Relaxed structures from a DFT study of interstitial N at the (011) twin boundary in C54 TiSi2

They can include metastable forms and reference structures, such as a clean host or a free molecule. Learned potentials proposed many of the starting structures, and made any amorphous part.

A slab (128 Si and 64 Ti atoms), relaxed in r2SCAN with the first 40 atoms held:
192
Lattice="9.5577 5.9227 0 -9.5577 5.9227 0 0 0 36.36" pbc="T T F"
Si 0.636 0.672 14.702
Si -5.349 3.63 14.705
Si -0.57 3.63 14.705
Si 4.209 3.63 14.705
Si -4.143 6.595 14.702
Si 0.636 6.595 14.702
Si 5.415 6.595 14.702
Si -0.57 9.553 14.705
Si -2.964 2.669 15.547
Si 1.815 2.669 15.547
Si -6.527 5.633 15.548
Si -1.748 5.633 15.548
Si 3.031 5.633 15.548
Si 7.81 5.633 15.548
Si -2.964 8.592 15.547
Si 1.815 8.592 15.547
Ti -0.604 1.732 16.701
Ti -4.108 4.691 16.7
Ti 0.671 4.692 16.7
Ti 5.45 4.691 16.7
Ti -5.383 7.656 16.701
Ti -0.604 7.655 16.701
Ti 4.175 7.655 16.701
Ti 0.671 10.614 16.7
Si -2.963 2.673 17.856
Si 1.816 2.673 17.856
Si -6.526 5.635 17.856
Si -1.747 5.635 17.856
Si 3.032 5.635 17.856
Si 7.811 5.635 17.856
Si -2.963 8.596 17.856
Si 1.816 8.596 17.856
Si 0.637 0.671 18.694
Si -5.348 3.632 18.695
Si -0.569 3.632 18.695
Si 4.21 3.632 18.695
Si -4.142 6.594 18.694
Si 0.637 6.594 18.694
Si 5.416 6.594 18.694
Si -0.569 9.555 18.695
Si -0.177 3.108 6.5
Si -0.198 9.006 6.529
Si -5.497 3.751 6.573
Si 5.401 7.729 6.675
Si 4.343 5.33 6.842
Si -0.72 5.35 6.883
Si -4.303 8.102 6.864
Si -0.621 11.278 6.913
Ti -2.975 4.197 7.705
Ti 6.618 4.281 7.715
Ti -1.821 7.369 7.749
Ti -1.813 1.438 7.758
Ti 1.795 4.377 7.766
Ti -6.492 7.271 7.799
Ti 3.04 7.345 7.792
Ti 1.766 10.21 7.816
Si 0.655 0.431 8.741
Si 4.21 3.432 8.669
Si -4.077 6.389 8.673
Si 0.634 6.37 8.72
Si 5.443 6.359 8.744
Si -0.56 3.396 8.81
Si -0.585 9.309 8.838
Si -5.386 3.426 8.882
Si 1.818 2.443 9.69
Si -6.537 5.389 9.738
Si -1.737 5.371 9.682
Si 3.036 5.387 9.731
Si 7.814 5.373 9.715
Si 1.788 8.348 9.747
Si -2.956 2.424 9.778
Si -2.972 8.341 9.754
Ti -0.571 1.48 10.714
Ti 5.407 4.444 10.724
Ti -4.127 4.475 10.719
Ti 0.642 4.476 10.708
Ti -5.346 7.422 10.697
Ti -0.566 7.395 10.723
Ti 4.212 7.416 10.713
Ti 0.632 10.397 10.73
Si -1.75 3.532 11.691
Si 3.014 3.531 11.67
Si -7.734 6.511 11.671
Si -2.943 6.496 11.678
Si 1.831 6.498 11.676
Si 6.6 6.479 11.683
Si -1.758 9.449 11.688
Si 3.014 9.442 11.692
Si 0.617 2.524 12.718
Si -5.335 5.481 12.717
Si -0.553 5.479 12.721
Si 4.221 5.475 12.721
Si -4.156 8.435 12.716
Si 0.625 8.439 12.726
Si 5.403 8.436 12.721
Si -0.563 11.401 12.726
Ti -1.749 1.594 13.671
Ti 6.589 4.548 13.674
Ti -2.967 4.555 13.67
Ti 1.813 4.551 13.674
Ti -6.528 7.515 13.664
Ti -1.743 7.516 13.672
Ti 3.032 7.513 13.673
Ti 1.812 10.478 13.672
Ti -1.744 1.595 19.729
Ti -2.967 4.557 19.727
Ti 1.813 4.557 19.728
Ti 6.591 4.557 19.727
Ti -6.523 7.518 19.729
Ti -1.744 7.518 19.729
Ti 3.034 7.518 19.73
Ti 1.813 10.479 19.727
Si 0.624 2.529 20.683
Si -5.334 5.488 20.682
Si -0.556 5.488 20.682
Si 4.223 5.488 20.681
Si -4.155 8.452 20.684
Si 0.624 8.452 20.683
Si 5.402 8.453 20.684
Si -0.555 11.41 20.682
Si -1.756 3.541 21.725
Si 3.023 3.541 21.725
Si -7.737 6.497 21.721
Si -2.958 6.497 21.721
Si 1.821 6.497 21.722
Si 6.6 6.497 21.721
Si -1.756 9.464 21.725
Si 3.023 9.464 21.725
Ti -0.562 1.498 22.678
Ti -4.153 4.46 22.681
Ti 0.626 4.46 22.681
Ti 5.405 4.461 22.681
Ti -5.341 7.421 22.679
Ti -0.562 7.421 22.678
Ti 4.217 7.421 22.678
Ti 0.626 10.383 22.681
Si -2.954 2.422 23.635
Si 1.825 2.422 23.635
Si -6.539 5.382 23.639
Si -1.76 5.382 23.639
Si 3.019 5.382 23.639
Si 7.798 5.382 23.639
Si -2.954 8.345 23.635
Si 1.825 8.345 23.634
Si 0.633 0.457 24.667
Si -5.336 3.437 24.684
Si -0.557 3.437 24.684
Si 4.222 3.437 24.684
Si -4.145 6.379 24.667
Si 0.633 6.38 24.668
Si 5.412 6.38 24.667
Si -0.557 9.36 24.684
Ti -1.743 1.41 25.631
Ti -6.522 7.333 25.631
Ti -1.743 7.333 25.631
Ti 3.036 7.333 25.631
Ti -2.955 4.34 25.655
Ti 1.823 4.34 25.654
Ti 6.602 4.34 25.655
Ti 1.823 10.263 25.654
Si 0.664 2.295 26.633
Si -5.355 5.305 26.633
Si -0.576 5.305 26.633
Si 4.202 5.305 26.633
Si -4.114 8.217 26.633
Si 0.664 8.217 26.634
Si 5.443 8.218 26.633
Si -0.576 11.228 26.633
Si -7.723 6.26 27.54
Si -2.944 6.259 27.54
Si 1.834 6.259 27.54
Si 6.613 6.259 27.54
Si -1.721 3.276 27.624
Si 3.058 3.275 27.624
Si -1.722 9.198 27.624
Si 3.058 9.198 27.624
Ti -0.564 1.226 28.611
Ti -4.158 4.275 28.558
Ti 0.621 4.274 28.557
Ti 5.399 4.275 28.557
Ti -5.343 7.148 28.611
Ti -0.564 7.148 28.612
Ti 4.215 7.148 28.611
Ti 0.62 10.197 28.557
Si -3.042 2.278 29.452
Si 1.737 2.278 29.452
Si -3.042 8.201 29.453
Si 1.737 8.201 29.452
Si -7.385 5.94 29.86
Si -2.606 5.94 29.86
Si 2.173 5.94 29.86
Si 6.952 5.939 29.86

A slab (1 N, 128 Si and 64 Ti atoms), relaxed in r2SCAN with the first 40 atoms held:
193
Lattice="9.5577 5.9227 0 -9.5577 5.9227 0 0 0 36.36" pbc="T T F"
Si 0.636 0.672 14.702
Si -5.349 3.63 14.705
Si -0.57 3.63 14.705
Si 4.209 3.63 14.705
Si -4.143 6.595 14.702
Si 0.636 6.595 14.702
Si 5.415 6.595 14.702
Si -0.57 9.553 14.705
Si -2.964 2.669 15.547
Si 1.815 2.669 15.547
Si -6.527 5.633 15.548
Si -1.748 5.633 15.548
Si 3.031 5.633 15.548
Si 7.81 5.633 15.548
Si -2.964 8.592 15.547
Si 1.815 8.592 15.547
Ti -0.604 1.732 16.701
Ti -4.108 4.691 16.7
Ti 0.671 4.692 16.7
Ti 5.45 4.691 16.7
Ti -5.383 7.656 16.701
Ti -0.604 7.655 16.701
Ti 4.175 7.655 16.701
Ti 0.671 10.614 16.7
Si -2.963 2.673 17.856
Si 1.816 2.673 17.856
Si -6.526 5.635 17.856
Si -1.747 5.635 17.856
Si 3.032 5.635 17.856
Si 7.811 5.635 17.856
Si -2.963 8.596 17.856
Si 1.816 8.596 17.856
Si 0.637 0.671 18.694
Si -5.348 3.632 18.695
Si -0.569 3.632 18.695
Si 4.21 3.632 18.695
Si -4.142 6.594 18.694
Si 0.637 6.594 18.694
Si 5.416 6.594 18.694
Si -0.569 9.555 18.695
Si -0.215 3.078 6.498
Si 4.565 3.079 6.498
Si -0.214 9.001 6.498
Si 4.565 9.001 6.498
Si -5.43 5.341 6.906
Si -0.651 5.34 6.905
Si 4.128 5.341 6.906
Si -0.651 11.263 6.905
Ti -2.95 4.286 7.746
Ti 1.829 4.285 7.746
Ti 6.608 4.286 7.746
Ti 1.829 10.208 7.746
Ti -1.768 1.413 7.801
Ti -6.546 7.336 7.801
Ti -1.768 7.335 7.801
Ti 3.011 7.336 7.801
Si -8.889 6.335 8.734
Si -4.11 6.335 8.734
Si 0.668 6.335 8.734
Si 5.447 6.335 8.734
Si -5.333 3.397 8.818
Si -0.554 3.397 8.818
Si 4.225 3.397 8.818
Si -0.554 9.319 8.818
Si -2.967 2.44 9.727
Si 1.812 2.441 9.727
Si -6.502 5.354 9.725
Si -1.723 5.354 9.725
Si 3.056 5.354 9.726
Si 7.835 5.354 9.725
Si -2.966 8.363 9.727
Si 1.812 8.364 9.727
Ti -0.564 1.477 10.703
Ti -4.131 4.471 10.728
Ti 0.648 4.471 10.728
Ti 5.427 4.471 10.728
Ti -5.343 7.4 10.703
Ti -0.564 7.4 10.703
Ti 4.215 7.4 10.703
Ti 0.648 10.394 10.728
Si -1.753 3.527 11.686
Si 3.027 3.527 11.686
Si -7.726 6.507 11.669
Si -2.947 6.507 11.668
Si 1.831 6.507 11.668
Si 6.61 6.507 11.668
Si -1.753 9.45 11.686
Si 3.026 9.45 11.686
Si 0.622 2.518 12.718
Si -5.333 5.48 12.723
Si -0.554 5.48 12.723
Si 4.224 5.481 12.723
Si -4.157 8.44 12.719
Si 0.621 8.44 12.719
Si 5.4 8.44 12.719
Si -0.554 11.403 12.723
Ti -1.749 1.593 13.671
Ti -2.965 4.554 13.672
Ti 1.814 4.553 13.672
Ti 6.593 4.554 13.672
Ti -6.528 7.516 13.671
Ti -1.749 7.515 13.671
Ti 3.03 7.516 13.671
Ti 1.814 10.476 13.672
Ti -1.744 1.596 19.727
Ti -2.966 4.555 19.727
Ti 1.812 4.556 19.73
Ti 6.591 4.556 19.728
Ti -6.524 7.517 19.728
Ti -1.744 7.518 19.73
Ti 3.035 7.517 19.728
Ti 1.813 10.479 19.727
Si 0.622 2.527 20.684
Si -5.334 5.487 20.683
Si -0.553 5.487 20.682
Si 4.224 5.489 20.681
Si -4.156 8.449 20.681
Si 0.625 8.45 20.681
Si 5.402 8.452 20.685
Si -0.555 11.412 20.68
Si -1.755 3.541 21.726
Si 3.023 3.54 21.726
Si -7.736 6.5 21.722
Si -2.959 6.497 21.724
Si 1.822 6.497 21.725
Si 6.602 6.499 21.72
Si -1.754 9.465 21.721
Si 3.022 9.46 21.722
Ti -0.562 1.5 22.686
Ti -4.153 4.458 22.684
Ti 0.63 4.457 22.686
Ti 5.409 4.462 22.676
Ti -5.342 7.417 22.679
Ti -0.562 7.42 22.674
Ti 4.214 7.417 22.68
Ti 0.63 10.386 22.678
Si -2.957 2.423 23.635
Si 1.826 2.417 23.633
Si -6.538 5.376 23.637
Si -1.756 5.382 23.639
Si 3.022 5.382 23.645
Si 7.801 5.383 23.636
Si -2.956 8.345 23.628
Si 1.828 8.348 23.638
Si 0.625 0.453 24.678
Si -5.341 3.425 24.689
Si -0.556 3.44 24.694
Si 4.221 3.418 24.666
Si -4.146 6.37 24.665
Si 0.635 6.383 24.666
Si 5.416 6.385 24.663
Si -0.557 9.359 24.667
Ti -1.744 1.406 25.626
Ti 6.604 4.344 25.645
Ti -6.522 7.311 25.624
Ti -1.75 7.343 25.621
Ti 3.021 7.319 25.648
Ti -2.956 4.337 25.654
Ti 1.831 4.356 25.661
Ti 1.832 10.272 25.661
Si 0.661 2.311 26.632
Si -5.351 5.278 26.646
Si -0.581 5.31 26.585
Si 4.24 5.328 26.608
Si -4.131 8.23 26.628
Si 0.642 8.248 26.576
Si 5.429 8.221 26.645
Si -0.577 11.233 26.657
Si -7.737 6.222 27.529
Si -2.97 6.257 27.537
Si 6.625 6.263 27.544
Si 3.139 3.245 27.553
Si -1.738 3.27 27.625
Si -1.743 9.229 27.621
Si 1.822 6.329 27.697
Si 3.027 9.207 27.681
Ti -0.572 7.24 28.541
Ti -0.529 1.254 28.618
Ti -4.132 4.241 28.564
Ti 5.4 4.249 28.574
Ti -5.402 7.145 28.602
Ti 0.642 10.131 28.572
Ti 0.491 4.4 28.711
Ti 4.248 7.155 28.666
Si 3.055 4.981 29.44
Si -3.043 8.06 29.417
Si -2.973 2.274 29.497
Si 1.803 2.38 29.455
Si 1.879 8.007 29.481
Si -2.342 5.777 29.775
Si 7.023 5.909 29.832
Si -7.559 6.04 29.895
N 1.789 4.011 30.153

A slab (128 Si and 64 Ti atoms), relaxed in r2SCAN with the first 40 atoms held:
192
Lattice="9.5577 5.9227 0 -9.5577 5.9227 0 0 0 36.36" pbc="T T F"
Si 0.636 0.672 14.702
Si -5.349 3.63 14.705
Si -0.57 3.63 14.705
Si 4.209 3.63 14.705
Si -4.143 6.595 14.702
Si 0.636 6.595 14.702
Si 5.415 6.595 14.702
Si -0.57 9.553 14.705
Si -2.964 2.669 15.547
Si 1.815 2.669 15.547
Si -6.527 5.633 15.548
Si -1.748 5.633 15.548
Si 3.031 5.633 15.548
Si 7.81 5.633 15.548
Si -2.964 8.592 15.547
Si 1.815 8.592 15.547
Ti -0.604 1.732 16.701
Ti -4.108 4.691 16.7
Ti 0.671 4.692 16.7
Ti 5.45 4.691 16.7
Ti -5.383 7.656 16.701
Ti -0.604 7.655 16.701
Ti 4.175 7.655 16.701
Ti 0.671 10.614 16.7
Si -2.963 2.673 17.856
Si 1.816 2.673 17.856
Si -6.526 5.635 17.856
Si -1.747 5.635 17.856
Si 3.032 5.635 17.856
Si 7.811 5.635 17.856
Si -2.963 8.596 17.856
Si 1.816 8.596 17.856
Si 0.637 0.671 18.694
Si -5.348 3.632 18.695
Si -0.569 3.632 18.695
Si 4.21 3.632 18.695
Si -4.142 6.594 18.694
Si 0.637 6.594 18.694
Si 5.416 6.594 18.694
Si -0.569 9.555 18.695
Si -0.214 3.078 6.498
Si 4.565 3.078 6.498
Si -0.214 9.001 6.498
Si 4.565 9.001 6.498
Si -5.43 5.34 6.906
Si -0.651 5.34 6.906
Si 4.128 5.34 6.906
Si -0.651 11.263 6.906
Ti -2.95 4.286 7.746
Ti 1.829 4.286 7.746
Ti 6.608 4.286 7.746
Ti 1.829 10.208 7.746
Ti -1.767 1.413 7.801
Ti -6.547 7.336 7.801
Ti -1.767 7.336 7.801
Ti 3.011 7.336 7.801
Si -8.889 6.335 8.734
Si -4.11 6.335 8.734
Si 0.668 6.335 8.734
Si 5.447 6.335 8.734
Si -5.333 3.397 8.818
Si -0.554 3.397 8.818
Si 4.225 3.397 8.818
Si -0.554 9.319 8.818
Si -2.967 2.441 9.727
Si 1.812 2.441 9.727
Si -6.502 5.354 9.725
Si -1.723 5.354 9.726
Si 3.056 5.354 9.725
Si 7.835 5.354 9.726
Si -2.967 8.363 9.727
Si 1.812 8.363 9.727
Ti -0.564 1.477 10.703
Ti -4.131 4.471 10.728
Ti 0.648 4.471 10.728
Ti 5.426 4.471 10.728
Ti -5.343 7.4 10.703
Ti -0.564 7.4 10.703
Ti 4.215 7.4 10.703
Ti 0.648 10.393 10.728
Si -1.753 3.527 11.686
Si 3.026 3.527 11.686
Si -7.726 6.507 11.668
Si -2.948 6.507 11.668
Si 1.832 6.507 11.668
Si 6.61 6.507 11.668
Si -1.753 9.45 11.686
Si 3.026 9.45 11.686
Si 0.622 2.517 12.719
Si -5.333 5.48 12.723
Si -0.554 5.48 12.723
Si 4.225 5.481 12.723
Si -4.157 8.44 12.719
Si 0.622 8.44 12.719
Si 5.4 8.44 12.719
Si -0.554 11.403 12.723
Ti -1.749 1.593 13.67
Ti -2.965 4.554 13.673
Ti 1.814 4.554 13.672
Ti 6.593 4.554 13.672
Ti -6.528 7.516 13.671
Ti -1.749 7.516 13.67
Ti 3.03 7.516 13.671
Ti 1.814 10.476 13.672
Ti -1.746 1.595 19.727
Ti -2.966 4.555 19.728
Ti 1.813 4.556 19.727
Ti 6.592 4.555 19.728
Ti -6.523 7.516 19.729
Ti -1.746 7.518 19.727
Ti 3.035 7.516 19.729
Ti 1.813 10.479 19.727
Si 0.622 2.527 20.683
Si -5.334 5.487 20.684
Si -0.555 5.49 20.682
Si 4.223 5.487 20.684
Si -4.156 8.451 20.685
Si 0.622 8.45 20.683
Si 5.402 8.451 20.685
Si -0.555 11.412 20.682
Si -1.754 3.54 21.723
Si 3.02 3.538 21.725
Si -7.736 6.498 21.724
Si -2.955 6.5 21.722
Si 1.822 6.498 21.724
Si 6.602 6.501 21.722
Si -1.754 9.462 21.724
Si 3.02 9.46 21.725
Ti -0.561 1.497 22.683
Ti -4.148 4.462 22.683
Ti 0.629 4.455 22.678
Ti 5.409 4.462 22.684
Ti -5.343 7.421 22.681
Ti -0.56 7.419 22.683
Ti 4.215 7.42 22.681
Ti 0.629 10.378 22.678
Si -2.954 2.423 23.634
Si 1.822 2.416 23.638
Si -6.538 5.38 23.644
Si -1.755 5.382 23.636
Si 3.019 5.38 23.645
Si 7.802 5.382 23.635
Si -2.954 8.345 23.634
Si 1.822 8.339 23.638
Si 0.63 0.433 24.67
Si -5.341 3.426 24.68
Si -0.556 3.436 24.68
Si 4.216 3.426 24.68
Si -4.153 6.386 24.671
Si 0.63 6.356 24.671
Si 5.405 6.386 24.671
Si -0.555 9.359 24.681
Ti -1.746 1.408 25.631
Ti -2.959 4.349 25.634
Ti 6.598 4.349 25.634
Ti -6.534 7.325 25.636
Ti -1.745 7.331 25.631
Ti 3.023 7.326 25.637
Ti 1.833 4.334 25.664
Ti 1.833 10.257 25.663
Si 0.639 2.321 26.608
Si -5.355 5.29 26.596
Si 4.203 5.29 26.596
Si 0.639 8.245 26.61
Si -4.133 8.253 26.65
Si -0.576 5.295 26.663
Si 5.424 8.253 26.65
Si -0.577 11.218 26.661
Si -2.956 6.266 27.519
Si 6.601 6.266 27.519
Si -1.757 3.311 27.609
Si -7.765 6.232 27.584
Si 1.792 6.233 27.587
Si -1.758 9.233 27.608
Si 3.035 3.302 27.777
Si 3.033 9.228 27.776
Ti -0.612 1.306 28.559
Ti 0.655 4.179 28.591
Ti -4.222 4.337 28.608
Ti 5.336 4.337 28.608
Ti -5.297 7.125 28.632
Ti 4.259 7.126 28.632
Ti -0.612 7.23 28.561
Ti 0.652 10.106 28.592
Si 1.833 7.782 29.449
Si 1.834 1.854 29.451
Si -3.05 2.351 29.473
Si -6.755 5.205 29.544
Si 2.805 5.201 29.541
Si -3.05 8.276 29.476
Si -2.613 6.019 29.843
Si 6.949 6.016 29.842

A slab (1 N, 128 Si and 64 Ti atoms), relaxed in r2SCAN with the first 40 atoms held:
193
Lattice="9.5577 5.9227 0 -9.5577 5.9227 0 0 0 36.36" pbc="T T F"
Si 0.636 0.672 14.702
Si -5.349 3.63 14.705
Si -0.57 3.63 14.705
Si 4.209 3.63 14.705
Si -4.143 6.595 14.702
Si 0.636 6.595 14.702
Si 5.415 6.595 14.702
Si -0.57 9.553 14.705
Si -2.964 2.669 15.547
Si 1.815 2.669 15.547
Si -6.527 5.633 15.548
Si -1.748 5.633 15.548
Si 3.031 5.633 15.548
Si 7.81 5.633 15.548
Si -2.964 8.592 15.547
Si 1.815 8.592 15.547
Ti -0.604 1.732 16.701
Ti -4.108 4.691 16.7
Ti 0.671 4.692 16.7
Ti 5.45 4.691 16.7
Ti -5.383 7.656 16.701
Ti -0.604 7.655 16.701
Ti 4.175 7.655 16.701
Ti 0.671 10.614 16.7
Si -2.963 2.673 17.856
Si 1.816 2.673 17.856
Si -6.526 5.635 17.856
Si -1.747 5.635 17.856
Si 3.032 5.635 17.856
Si 7.811 5.635 17.856
Si -2.963 8.596 17.856
Si 1.816 8.596 17.856
Si 0.637 0.671 18.694
Si -5.348 3.632 18.695
Si -0.569 3.632 18.695
Si 4.21 3.632 18.695
Si -4.142 6.594 18.694
Si 0.637 6.594 18.694
Si 5.416 6.594 18.694
Si -0.569 9.555 18.695
Si -0.215 3.078 6.498
Si 4.565 3.078 6.498
Si -0.214 9.001 6.498
Si 4.564 9.001 6.498
Si -5.43 5.34 6.906
Si -0.651 5.34 6.906
Si 4.128 5.34 6.906
Si -0.651 11.263 6.906
Ti -2.951 4.286 7.746
Ti 1.828 4.286 7.746
Ti 6.607 4.286 7.746
Ti 1.828 10.209 7.746
Ti -1.768 1.413 7.801
Ti -6.547 7.336 7.801
Ti -1.768 7.336 7.801
Ti 3.011 7.336 7.801
Si -8.89 6.335 8.734
Si -4.111 6.335 8.734
Si 0.668 6.335 8.734
Si 5.447 6.335 8.734
Si -5.333 3.397 8.818
Si -0.554 3.397 8.818
Si 4.225 3.397 8.818
Si -0.554 9.319 8.818
Si -2.967 2.441 9.727
Si 1.812 2.441 9.727
Si -6.502 5.354 9.725
Si -1.723 5.354 9.725
Si 3.056 5.354 9.725
Si 7.835 5.354 9.725
Si -2.967 8.364 9.727
Si 1.812 8.363 9.727
Ti -0.564 1.477 10.703
Ti -4.131 4.471 10.728
Ti 0.647 4.471 10.728
Ti 5.426 4.471 10.728
Ti -5.343 7.4 10.703
Ti -0.564 7.4 10.704
Ti 4.215 7.4 10.703
Ti 0.647 10.394 10.728
Si -1.753 3.527 11.686
Si 3.026 3.527 11.686
Si -7.726 6.507 11.668
Si -2.948 6.507 11.668
Si 1.831 6.507 11.668
Si 6.61 6.507 11.668
Si -1.753 9.45 11.686
Si 3.026 9.45 11.686
Si 0.621 2.518 12.719
Si -5.333 5.48 12.723
Si -0.554 5.481 12.723
Si 4.224 5.48 12.723
Si -4.158 8.44 12.719
Si 0.621 8.44 12.719
Si 5.401 8.44 12.719
Si -0.554 11.403 12.723
Ti -1.749 1.593 13.67
Ti -2.965 4.554 13.672
Ti 1.814 4.553 13.672
Ti 6.593 4.554 13.672
Ti -6.528 7.516 13.671
Ti -1.749 7.516 13.67
Ti 3.03 7.516 13.671
Ti 1.814 10.476 13.672
Ti -1.745 1.596 19.731
Ti -2.966 4.556 19.729
Ti 1.813 4.557 19.727
Ti 6.591 4.556 19.728
Ti -6.524 7.518 19.729
Ti -1.745 7.518 19.729
Ti 3.034 7.517 19.729
Ti 1.812 10.478 19.727
Si 0.624 2.529 20.682
Si -5.336 5.489 20.681
Si -0.555 5.489 20.682
Si 4.224 5.487 20.683
Si 0.622 8.448 20.68
Si 5.403 8.45 20.681
Si -4.157 8.451 20.686
Si -0.555 11.411 20.681
Si -1.755 3.544 21.728
Si 3.022 3.542 21.724
Si -7.739 6.493 21.719
Si -2.956 6.497 21.721
Si 1.821 6.502 21.723
Si 6.6 6.501 21.724
Si -1.755 9.463 21.725
Si 3.022 9.458 21.72
Ti -0.564 1.497 22.676
Ti -4.15 4.46 22.676
Ti 0.627 4.465 22.683
Ti 5.408 4.464 22.686
Ti -5.344 7.419 22.685
Ti -0.561 7.421 22.681
Ti 4.218 7.423 22.678
Ti 0.626 10.375 22.677
Si -2.956 2.431 23.643
Si 1.814 2.421 23.622
Si -6.537 5.367 23.628
Si -1.76 5.385 23.645
Si 3.022 5.388 23.637
Si 7.799 5.382 23.638
Si -2.946 8.338 23.634
Si 1.827 8.34 23.633
Si 0.624 0.444 24.663
Si -5.328 3.435 24.687
Si 4.224 3.424 24.672
Si -0.566 3.456 24.678
Si -4.133 6.376 24.666
Si 0.621 6.392 24.687
Si 5.417 6.395 24.662
Si -0.562 9.351 24.682
Ti -1.751 1.431 25.647
Ti 6.595 4.346 25.638
Ti 1.812 4.356 25.636
Ti -6.524 7.291 25.582
Ti -1.737 7.313 25.648
Ti -2.94 4.35 25.678
Ti 3.024 7.347 25.653
Ti 1.821 10.263 25.654
Si 0.633 2.286 26.533
Si -5.331 5.303 26.605
Si 4.217 5.356 26.634
Si -4.076 8.214 26.627
Si -0.603 11.214 26.613
Si -0.529 5.287 26.73
Si 0.642 8.229 26.651
Si 5.425 8.255 26.686
Si 3.204 3.27 27.353
Si -7.76 6.233 27.517
Si 6.589 6.264 27.538
Si -2.922 6.248 27.577
Si 1.812 6.249 27.563
Si -1.734 9.198 27.605
Si -1.707 3.34 27.686
Si 3.04 9.226 27.696
Ti -0.62 1.281 28.543
Ti 5.404 4.263 28.53
Ti 0.962 3.991 28.57
Ti -4.237 4.321 28.643
Ti 4.152 7.135 28.634
Ti -5.363 7.272 28.646
Ti 0.594 10.223 28.57
Ti -0.556 7.174 28.654
N 2.713 2.909 29.035
Si -3.09 2.255 29.426
Si -6.662 5.187 29.507
Si -2.973 8.289 29.507
Si 1.725 8.268 29.507
Si 1.757 1.499 29.637
Si 7.02 5.908 29.833
Si -2.701 6.018 29.901
Si 1.948 6.029 29.905
